Relaxed point defects in Y3Au3Sb4 (I-43d)

Each is one defect in a periodic cell, named by the atoms that it adds and removes. Nearby atoms may have rearranged, and its site needn't be the most stable one. Unless it was free, the lattice is the bulk crystal's, which may come from another functional.

One Y vacancy (Au36Sb48Y35, charge -3), relaxed in r2SCAN:
119
Lattice="-9.9078 0 9.9078 -9.9078 0 -9.9078 -4.9539 -14.8617 -4.9539" pbc="T T T"
Sb -14.006 -13.977 -14.004
Au -13.627 -9.899 -12.392
Sb -11.553 -11.567 -11.527
Y -14.818 -12.408 -11.161
Au -12.422 -13.671 -9.888
Y -12.366 -8.704 -9.928
Sb -9.052 -9.052 -9.05
Sb -10.772 -5.803 -9.045
Y -9.925 -12.409 -8.731
Au -14.854 -7.443 -8.671
Y -9.864 -2.448 -8.657
Sb -16.48 -13.24 -8.293
Sb -13.254 -11.521 -8.287
Au -8.669 -14.851 -7.426
Y -16.117 -9.915 -7.431
Au -11.139 -9.924 -7.432
Y -13.636 -4.95 -7.437
Au -8.676 -4.952 -7.424
Au -11.148 0.001 -7.436
Sb -13.241 -8.315 -6.581
Sb -16.481 -6.582 -6.575
Sb -6.58 -6.569 -6.574
Au -14.875 -12.381 -6.184
Y -9.907 -7.433 -6.196
Au -14.865 -2.464 -6.195
Sb -20.658 -13.994 -5.787
Sb -10.772 -13.992 -5.82
Sb -18.96 -10.774 -5.805
Sb -9.051 -10.771 -5.803
Sb -10.777 -4.09 -5.81
Sb -9.05 -0.892 -5.815
Y -7.417 -13.611 -4.961
Y -12.395 -11.163 -4.959
Au -12.385 -6.202 -4.987
Y -7.405 -3.645 -4.988
Y -12.376 -1.245 -4.957
Y -17.379 -13.637 -4.941
Y -22.274 -11.209 -4.927
Au -17.355 -8.666 -4.932
Au -7.441 -8.661 -4.944
Sb -14.003 -14.014 -4.104
Sb -15.733 -10.761 -4.088
Sb -5.819 -10.753 -4.103
Sb -14 -4.103 -4.106
Sb -15.727 -0.852 -4.096
Sb -5.799 -0.85 -4.126
Au -19.802 -12.405 -3.663
Au -9.915 -12.397 -3.711
Y -14.862 -7.427 -3.71
Y -4.949 -7.422 -3.721
Au -9.922 -2.477 -3.712
Sb -21.433 -8.281 -3.337
Sb -11.528 -8.287 -3.339
Sb -18.2 -6.552 -3.335
Sb -8.301 -6.563 -3.339
Au -16.097 -14.859 -2.482
Y -18.634 -9.938 -2.473
Au -13.625 -9.909 -2.479
Y -8.678 -9.914 -2.479
Y -11.159 -4.957 -2.48
Au -6.199 -4.956 -2.491
Au -16.092 -4.936 -2.489
Au -13.622 -0.011 -2.485
Y -8.677 -0.012 -2.505
Sb -18.201 -13.257 -1.599
Sb -8.291 -13.253 -1.621
Sb -11.531 -11.529 -1.614
Sb -18.197 -3.337 -1.627
Sb -8.292 -3.347 -1.63
Sb -11.538 -1.644 -1.612
Sb -1.623 -1.619 -1.618
Y -4.961 -2.462 -1.28
Y -14.874 -12.385 -1.23
Au -19.809 -7.412 -1.234
Au -9.902 -7.433 -1.237
Y -14.879 -2.45 -1.174
Sb -15.717 -9.02 -0.869
Sb -5.817 -9.039 -0.864
Sb -14.004 -5.812 -0.86
Sb -4.101 -5.815 -0.86
Au -12.395 -13.617 0.014
Au -7.419 -11.156 -0.026
Au -17.329 -11.129 -0.046
Y -12.383 -8.665 0
Y -7.431 -6.197 -0.006
Y -17.329 -6.144 0.009
Au -12.384 -3.726 0.03
Au -2.483 -3.706 0.012
Au -17.362 -1.184 -0.035
Au -7.424 -1.242 -0.026
Sb -9.051 -9.067 0.861
Sb -10.759 -5.821 0.859
Au -14.861 -7.434 1.24
Y -9.917 -2.473 1.236
Y -9.914 -12.399 1.279
Sb -16.492 -13.212 1.609
Sb -13.253 -11.51 1.624
Sb -16.506 -3.287 1.614
Sb -6.572 -3.333 1.611
Sb -13.25 -1.601 1.588
Sb -3.344 -1.609 1.612
Y -13.634 -14.846 2.5
Y -16.116 -9.903 2.471
Au -11.152 -9.905 2.485
Au -8.668 -4.954 2.479
Y -13.673 -4.917 2.468
Y -6.21 0 2.474
Sb -13.247 -8.296 3.335
Au -14.874 -12.382 3.714
Y -9.904 -7.434 3.721
Au -14.845 -2.456 3.664
Sb -10.774 -4.082 4.086
Sb -9.054 -0.857 4.104
Au -12.38 -6.189 4.926
Y -7.436 -3.694 4.949
Y -12.432 -1.215 4.932
Sb -14.006 -4.099 5.804
Au -9.922 -2.477 6.189
Y -11.16 -4.947 7.427

Au in place of one Sb atom (Au37Sb47Y36, charge -2), relaxed in r2SCAN:
120
Lattice="-9.9078 0 9.9078 -9.9078 0 -9.9078 -4.9539 -14.8617 -4.9539" pbc="T T T"
Au -13.645 -9.936 -12.418
Au -16.136 -14.826 -12.336
Sb -11.605 -11.608 -11.586
Y -14.927 -12.436 -11.187
Au -12.429 -13.651 -9.902
Y -12.401 -8.675 -9.929
Au -12.344 -3.688 -9.868
Sb -9.082 -9.072 -9.071
Sb -10.753 -5.796 -9.039
Y -9.915 -12.406 -8.677
Au -14.863 -7.444 -8.663
Y -9.854 -2.344 -8.584
Sb -16.466 -13.24 -8.296
Sb -13.255 -11.527 -8.296
Au -18.558 -14.857 -7.421
Au -8.641 -14.844 -7.381
Y -16.109 -9.917 -7.428
Au -11.158 -9.921 -7.441
Y -13.627 -4.95 -7.426
Au -8.67 -4.936 -7.415
Sb -13.241 -8.306 -6.575
Sb -16.485 -6.586 -6.563
Sb -6.583 -6.581 -6.564
Au -14.86 -12.381 -6.185
Y -9.906 -7.433 -6.2
Au -14.869 -2.483 -6.172
Sb -20.692 -14.051 -5.812
Sb -10.756 -13.998 -5.797
Sb -18.98 -10.79 -5.795
Sb -9.06 -10.759 -5.809
Sb -10.764 -4.094 -5.788
Sb -9.096 -0.868 -5.799
Y -17.342 -13.624 -4.96
Au -12.37 -6.21 -4.968
Y -7.295 -13.561 -4.899
Y -12.38 -11.162 -4.949
Au -17.357 -8.683 -4.938
Au -7.444 -8.654 -4.925
Y -17.344 -3.702 -4.937
Y -7.425 -3.694 -4.946
Y -12.384 -1.284 -4.93
Au -24.093 -14.215 -4.283
Sb -14.007 -14.012 -4.09
Sb -15.73 -10.769 -4.09
Sb -5.821 -10.767 -4.127
Sb -14.007 -4.133 -4.1
Sb -4.087 -4.097 -4.079
Sb -15.716 -0.867 -4.077
Sb -5.8 -0.842 -4.071
Au -19.854 -12.455 -3.729
Au -9.893 -12.392 -3.714
Y -14.861 -7.448 -3.717
Y -4.956 -7.435 -3.705
Au -9.889 -2.5 -3.677
Sb -21.444 -8.296 -3.334
Sb -11.527 -8.298 -3.328
Sb -18.203 -6.578 -3.331
Sb -8.296 -6.552 -3.325
Au -16.105 -14.859 -2.473
Y -11.148 -14.859 -2.46
Y -18.639 -9.934 -2.503
Au -13.633 -9.922 -2.475
Y -8.686 -9.913 -2.48
Au -16.091 -4.979 -2.485
Y -11.163 -4.963 -2.463
Au -6.179 -4.95 -2.468
Y -8.675 -0.011 -2.465
Sb -18.218 -13.26 -1.625
Sb -8.338 -13.252 -1.572
Sb -11.535 -11.539 -1.619
Sb -18.162 -3.365 -1.616
Sb -8.272 -3.356 -1.586
Sb -11.523 -1.637 -1.601
Sb -1.59 -1.593 -1.576
Y -14.834 -2.492 -1.266
Y -14.863 -12.394 -1.209
Au -19.827 -7.427 -1.237
Au -9.905 -7.423 -1.226
Y -4.926 -2.465 -1.196
Sb -15.739 -9.038 -0.87
Sb -5.81 -9.047 -0.865
Sb -14.003 -5.829 -0.846
Sb -4.089 -5.797 -0.831
Au -17.361 -11.141 -0.051
Au -12.394 -13.632 0.038
Au -7.43 -11.138 -0.01
Y -12.388 -8.678 -0.003
Y -17.349 -6.19 0.004
Y -7.432 -6.188 0.008
Au -12.389 -3.721 0.037
Au -17.293 -1.296 0.003
Au -7.418 -1.239 -0.003
Sb -9.05 -9.052 0.868
Sb -10.773 -5.814 0.88
Au -14.867 -7.45 1.247
Y -9.909 -12.401 1.251
Y -9.903 -2.476 1.264
Sb -16.493 -13.197 1.61
Sb -13.247 -11.479 1.58
Sb -16.435 -3.374 1.638
Sb -6.578 -3.336 1.636
Sb -13.251 -1.606 1.628
Sb -3.343 -1.62 1.661
Y -16.205 -0.084 2.434
Y -16.157 -9.9 2.472
Au -11.141 -9.9 2.484
Y -13.652 -4.957 2.494
Au -8.674 -4.96 2.497
Y -13.577 -14.814 2.615
Sb -13.245 -8.298 3.346
Au -14.84 -12.348 3.689
Y -9.909 -7.436 3.738
Au -14.844 -2.45 3.745
Sb -10.763 -4.076 4.124
Sb -9.058 -0.854 4.123
Y -12.439 -11.219 4.884
Au -12.376 -6.19 4.951
Y -12.371 -1.201 4.985
Au -9.897 -2.451 6.237
Y -11.132 -4.936 7.453

One Au vacancy (Au35Sb48Y36, charge -1), relaxed in r2SCAN:
119
Lattice="-9.9078 0 9.9078 -9.9078 0 -9.9078 -4.9539 -14.8617 -4.9539" pbc="T T T"
Au -13.619 -9.917 -12.382
Y -14.854 -12.391 -11.139
Au -12.381 -13.627 -9.911
Y -12.379 -8.668 -9.91
Au -12.396 -3.716 -9.893
Sb -9.05 -9.061 -9.05
Sb -10.768 -5.806 -9.044
Y -9.882 -12.388 -8.714
Au -14.868 -7.443 -8.662
Y -9.901 -2.478 -8.669
Sb -16.484 -13.247 -8.285
Sb -13.236 -11.526 -8.296
Y -13.626 -14.855 -7.436
Y -16.11 -9.92 -7.429
Au -11.14 -9.924 -7.429
Y -13.648 -4.95 -7.425
Au -8.666 -4.953 -7.428
Au -11.142 -0.005 -7.433
Sb -13.239 -8.309 -6.576
Sb -16.494 -6.571 -6.572
Sb -6.577 -6.588 -6.572
Au -14.853 -12.394 -6.197
Y -9.905 -7.438 -6.185
Au -14.863 -2.452 -6.185
Sb -20.65 -14.011 -5.793
Sb -10.757 -14.014 -5.829
Sb -18.939 -10.789 -5.808
Sb -9.051 -10.786 -5.804
Sb -10.767 -4.091 -5.812
Sb -9.047 -0.87 -5.807
Y -7.425 -13.632 -4.97
Y -12.396 -11.207 -4.957
Au -12.38 -6.201 -4.973
Y -7.406 -3.696 -4.964
Y -22.274 -11.169 -4.947
Au -17.348 -8.672 -4.939
Au -7.439 -8.677 -4.938
Y -12.386 -1.234 -4.943
Y -17.241 -13.729 -4.837
Sb -14.137 -14.077 -4.061
Sb -23.904 -14.015 -4.094
Sb -15.716 -10.769 -4.107
Sb -5.81 -10.767 -4.093
Sb -14.003 -4.103 -4.098
Sb -15.715 -0.843 -4.077
Sb -5.787 -0.845 -4.115
Au -19.78 -12.406 -3.705
Au -9.911 -12.421 -3.714
Y -14.855 -7.443 -3.703
Y -4.947 -7.432 -3.715
Au -9.897 -2.489 -3.709
Sb -21.434 -8.284 -3.335
Sb -11.536 -8.302 -3.332
Sb -18.196 -6.562 -3.335
Sb -8.29 -6.569 -3.332
Au -13.63 -9.958 -2.472
Y -18.597 -9.913 -2.47
Y -8.693 -9.923 -2.479
Y -11.153 -4.959 -2.473
Au -16.095 -4.948 -2.485
Au -6.187 -4.949 -2.486
Au -3.697 -0.006 -2.512
Au -13.607 -0.003 -2.44
Sb -18.054 -13.296 -1.682
Sb -8.288 -13.262 -1.622
Sb -11.544 -11.566 -1.625
Sb -21.427 -11.54 -1.631
Sb -18.182 -3.345 -1.611
Sb -8.286 -3.348 -1.611
Sb -11.529 -1.645 -1.61
Sb -1.626 -1.625 -1.621
Y -14.94 -12.52 -1.335
Au -19.811 -7.421 -1.234
Au -9.911 -7.431 -1.234
Y -14.839 -2.483 -1.189
Y -4.951 -2.466 -1.237
Sb -15.709 -9.054 -0.869
Sb -5.815 -9.044 -0.862
Sb -14.012 -5.831 -0.854
Sb -4.105 -5.818 -0.849
Au -12.412 -13.64 0.016
Au -7.425 -11.155 -0.023
Au -17.33 -11.146 -0.036
Y -12.384 -8.686 -0.004
Y -17.335 -6.194 -0.001
Y -7.442 -6.185 0.002
Au -12.398 -3.73 0.025
Au -17.32 -1.243 -0.003
Au -7.443 -1.231 -0.023
Sb -9.054 -9.068 0.856
Sb -10.759 -5.806 0.869
Y -9.903 -12.404 1.246
Au -14.861 -7.455 1.243
Y -9.989 -2.358 1.335
Sb -16.473 -13.228 1.611
Sb -13.251 -11.525 1.609
Sb -16.469 -3.332 1.634
Sb -6.587 -3.308 1.624
Sb -3.341 -1.61 1.62
Sb -13.107 -1.575 1.672
Y -16.107 -9.921 2.473
Au -11.139 -9.925 2.482
Y -13.645 -4.957 2.47
Au -8.677 -4.916 2.475
Y -16.05 -0.004 2.477
Y -6.258 -0.007 2.477
Sb -13.233 -8.31 3.335
Au -14.847 -12.385 3.719
Y -9.898 -7.431 3.709
Au -14.82 -2.464 3.711
Sb -10.761 -4.083 4.108
Sb -9.172 -0.818 4.067
Y -12.288 -1.143 4.832
Au -12.378 -6.195 4.926
Y -7.438 -3.661 4.953
Sb -13.985 -4.094 5.813
Au -9.899 -2.48 6.208
Y -11.156 -4.95 7.429
Y -8.67 -0.017 7.437

Au in place of one Sb atom (Au37Sb47Y36, charge -3, atomic moments summing to 0.6 μB), relaxed in r2SCAN:
120
Lattice="-9.9078 0 9.9078 -9.9078 0 -9.9078 -4.9539 -14.8617 -4.9539" pbc="T T T"
Au -13.624 -9.891 -12.424
Sb -11.576 -11.572 -11.564
Y -14.86 -12.459 -11.337
Au -12.436 -13.618 -9.872
Au -17.295 -11.161 -9.947
Y -12.392 -8.67 -9.931
Au -12.363 -3.692 -9.886
Sb -9.075 -9.056 -9.066
Sb -10.76 -5.784 -9.047
Y -9.916 -12.39 -8.679
Au -14.865 -7.442 -8.671
Y -9.865 -2.313 -8.642
Sb -16.454 -13.253 -8.31
Sb -13.264 -11.495 -8.294
Au -18.559 -14.852 -7.431
Au -8.655 -14.842 -7.397
Y -16.114 -9.923 -7.444
Au -11.153 -9.912 -7.435
Y -13.634 -4.948 -7.434
Au -8.682 -4.912 -7.432
Au -11.189 -0.005 -7.425
Sb -13.243 -8.3 -6.578
Sb -16.489 -6.586 -6.572
Sb -6.595 -6.57 -6.576
Au -14.861 -12.378 -6.19
Y -9.904 -7.418 -6.208
Au -14.879 -2.483 -6.176
Sb -20.69 -14.051 -5.809
Sb -10.758 -13.992 -5.803
Sb -18.966 -10.798 -5.799
Sb -9.055 -10.758 -5.812
Sb -10.775 -4.084 -5.803
Sb -9.105 -0.856 -5.807
Y -17.341 -13.629 -4.971
Y -22.372 -11.354 -4.958
Y -12.374 -11.163 -4.95
Au -12.371 -6.206 -4.973
Y -7.43 -3.669 -4.966
Y -7.276 -13.601 -4.909
Au -17.356 -8.683 -4.945
Au -7.447 -8.648 -4.933
Y -12.386 -1.277 -4.942
Au -23.928 -14.037 -4.116
Sb -14.009 -14.009 -4.095
Sb -15.727 -10.765 -4.093
Sb -5.814 -10.761 -4.138
Sb -14.007 -4.129 -4.104
Sb -15.722 -0.868 -4.08
Sb -5.821 -0.832 -4.076
Au -19.813 -12.449 -3.712
Au -9.883 -12.399 -3.72
Y -14.86 -7.449 -3.723
Y -4.96 -7.427 -3.72
Au -9.898 -2.498 -3.686
Sb -21.426 -8.281 -3.35
Sb -11.526 -8.3 -3.335
Sb -18.201 -6.577 -3.338
Sb -8.306 -6.549 -3.335
Au -16.105 -14.859 -2.479
Y -11.148 -14.855 -2.464
Y -18.636 -9.928 -2.501
Au -13.629 -9.921 -2.475
Y -8.667 -9.922 -2.484
Au -16.091 -4.977 -2.496
Y -11.161 -4.965 -2.468
Au -6.188 -4.947 -2.486
Y -8.683 -0.008 -2.472
Sb -18.208 -13.26 -1.61
Sb -8.326 -13.262 -1.582
Sb -11.531 -11.545 -1.62
Sb -18.174 -3.371 -1.642
Sb -8.277 -3.355 -1.595
Sb -11.531 -1.644 -1.61
Sb -1.617 -1.604 -1.604
Y -14.842 -2.483 -1.266
Y -14.864 -12.39 -1.205
Au -19.827 -7.417 -1.239
Au -9.903 -7.439 -1.23
Y -4.939 -2.461 -1.214
Sb -15.737 -9.03 -0.875
Sb -5.81 -9.039 -0.879
Sb -14.005 -5.829 -0.855
Sb -4.098 -5.802 -0.85
Au -17.358 -11.127 -0.052
Au -12.399 -13.635 0.048
Y -12.386 -8.693 0.012
Y -17.35 -6.177 0.002
Y -7.436 -6.198 -0.006
Au -12.393 -3.726 0.034
Au -17.33 -1.288 -0.035
Au -7.423 -1.235 -0.01
Sb -9.055 -9.084 0.864
Sb -10.776 -5.827 0.871
Y -9.901 -12.398 1.243
Au -14.866 -7.443 1.242
Y -9.911 -2.475 1.252
Sb -16.509 -13.199 1.594
Sb -13.256 -11.485 1.588
Sb -16.445 -3.352 1.617
Sb -6.585 -3.335 1.627
Sb -13.258 -1.597 1.609
Sb -3.37 -1.633 1.641
Y -16.334 0.001 2.403
Y -16.149 -9.896 2.473
Au -11.158 -9.926 2.517
Au -8.681 -4.964 2.484
Y -13.675 -4.943 2.487
Y -13.625 -14.817 2.636
Sb -13.259 -8.306 3.345
Au -14.878 -12.374 3.684
Y -9.918 -7.448 3.728
Au -14.875 -2.405 3.714
Sb -10.771 -4.078 4.107
Sb -9.059 -0.852 4.115
Au -12.387 -6.186 4.934
Y -7.445 -3.704 4.96
Y -12.391 -1.202 4.966
Sb -14.009 -4.086 5.799
Au -9.91 -2.454 6.217
Y -11.14 -4.937 7.439

One Au vacancy (Au35Sb48Y36, charge -2, atomic moments summing to 0.6 μB), relaxed in r2SCAN:
119
Lattice="-9.9078 0 9.9078 -9.9078 0 -9.9078 -4.9539 -14.8617 -4.9539" pbc="T T T"
Au -13.621 -9.914 -12.388
Y -14.848 -12.392 -11.146
Au -12.372 -13.624 -9.92
Y -12.377 -8.664 -9.915
Sb -10.775 -5.807 -9.05
Y -9.878 -12.384 -8.718
Au -14.869 -7.439 -8.669
Y -9.895 -2.473 -8.675
Sb -16.477 -13.251 -8.291
Sb -13.237 -11.523 -8.304
Y -13.623 -14.853 -7.442
Y -16.108 -9.919 -7.434
Au -11.139 -9.921 -7.434
Au -8.668 -4.951 -7.433
Y -13.648 -4.949 -7.43
Au -11.137 -0.002 -7.44
Sb -13.245 -8.309 -6.582
Sb -16.487 -6.56 -6.578
Au -14.851 -12.394 -6.204
Y -9.899 -7.439 -6.19
Au -14.863 -2.449 -6.191
Sb -20.646 -14.002 -5.795
Sb -10.758 -14.006 -5.838
Sb -18.934 -10.792 -5.815
Sb -9.043 -10.786 -5.812
Sb -10.771 -4.082 -5.818
Sb -9.033 -0.872 -5.815
Y -7.421 -13.624 -4.974
Y -22.268 -11.167 -4.953
Y -12.397 -11.203 -4.959
Au -17.343 -8.667 -4.95
Au -12.374 -6.203 -4.975
Y -7.4 -3.691 -4.97
Y -12.381 -1.235 -4.951
Au -7.434 -8.671 -4.948
Y -17.23 -13.728 -4.84
Sb -14.124 -14.068 -4.068
Sb -23.892 -14.008 -4.099
Sb -15.726 -10.777 -4.115
Sb -5.815 -10.768 -4.099
Sb -13.996 -4.098 -4.104
Sb -15.716 -0.846 -4.084
Sb -5.785 -0.849 -4.124
Au -19.776 -12.399 -3.708
Au -9.913 -12.42 -3.722
Y -14.85 -7.441 -3.71
Y -4.942 -7.425 -3.721
Au -9.896 -2.485 -3.716
Sb -21.425 -8.292 -3.343
Sb -11.528 -8.312 -3.338
Sb -18.2 -6.557 -3.342
Sb -8.299 -6.567 -3.338
Au -13.636 -9.958 -2.478
Y -18.592 -9.911 -2.478
Y -8.696 -9.922 -2.486
Y -11.146 -4.957 -2.482
Au -6.186 -4.95 -2.496
Au -16.094 -4.945 -2.494
Au -3.696 -0.004 -2.518
Au -13.606 -0.001 -2.447
Sb -18.049 -13.303 -1.688
Sb -8.29 -13.26 -1.627
Sb -11.537 -11.558 -1.629
Sb -21.418 -11.526 -1.636
Sb -18.181 -3.343 -1.615
Sb -8.286 -3.347 -1.618
Sb -11.522 -1.635 -1.618
Y -14.937 -12.521 -1.34
Au -19.812 -7.42 -1.24
Au -9.913 -7.433 -1.239
Y -14.834 -2.48 -1.197
Y -4.947 -2.469 -1.247
Sb -15.715 -9.045 -0.874
Sb -5.819 -9.036 -0.868
Sb -14.006 -5.828 -0.863
Sb -4.098 -5.819 -0.856
Au -12.408 -13.635 0.006
Au -7.419 -11.155 -0.025
Au -17.327 -11.147 -0.038
Y -12.387 -8.683 -0.011
Y -17.335 -6.192 -0.007
Y -7.441 -6.183 -0.005
Au -12.392 -3.724 0.013
Au -2.483 -3.71 0.004
Au -17.312 -1.24 -0.006
Au -7.437 -1.231 -0.026
Sb -18.952 -9.056 0.854
Sb -9.049 -9.064 0.851
Sb -10.764 -5.81 0.86
Y -9.9 -12.397 1.242
Au -14.864 -7.446 1.234
Y -9.983 -2.353 1.325
Sb -16.467 -13.232 1.605
Sb -13.25 -11.521 1.604
Sb -16.462 -3.336 1.626
Sb -6.577 -3.314 1.615
Sb -3.344 -1.606 1.613
Sb -13.101 -1.565 1.664
Y -16.102 -9.918 2.47
Au -11.14 -9.918 2.478
Y -13.642 -4.952 2.462
Au -8.68 -4.913 2.467
Y -16.039 0 2.472
Y -6.259 -0.006 2.47
Sb -13.242 -8.306 3.326
Sb -16.474 -6.574 3.332
Au -14.846 -12.383 3.713
Y -9.895 -7.43 3.702
Au -14.817 -2.465 3.701
Sb -10.768 -4.07 4.1
Sb -9.16 -0.823 4.058
Y -12.278 -1.14 4.821
Au -12.373 -6.195 4.922
Y -7.437 -3.659 4.941
Sb -13.978 -4.086 5.805
Au -9.895 -2.476 6.202
Y -11.155 -4.947 7.42
Y -8.668 -0.013 7.43
Sb -11.526 -1.616 8.279
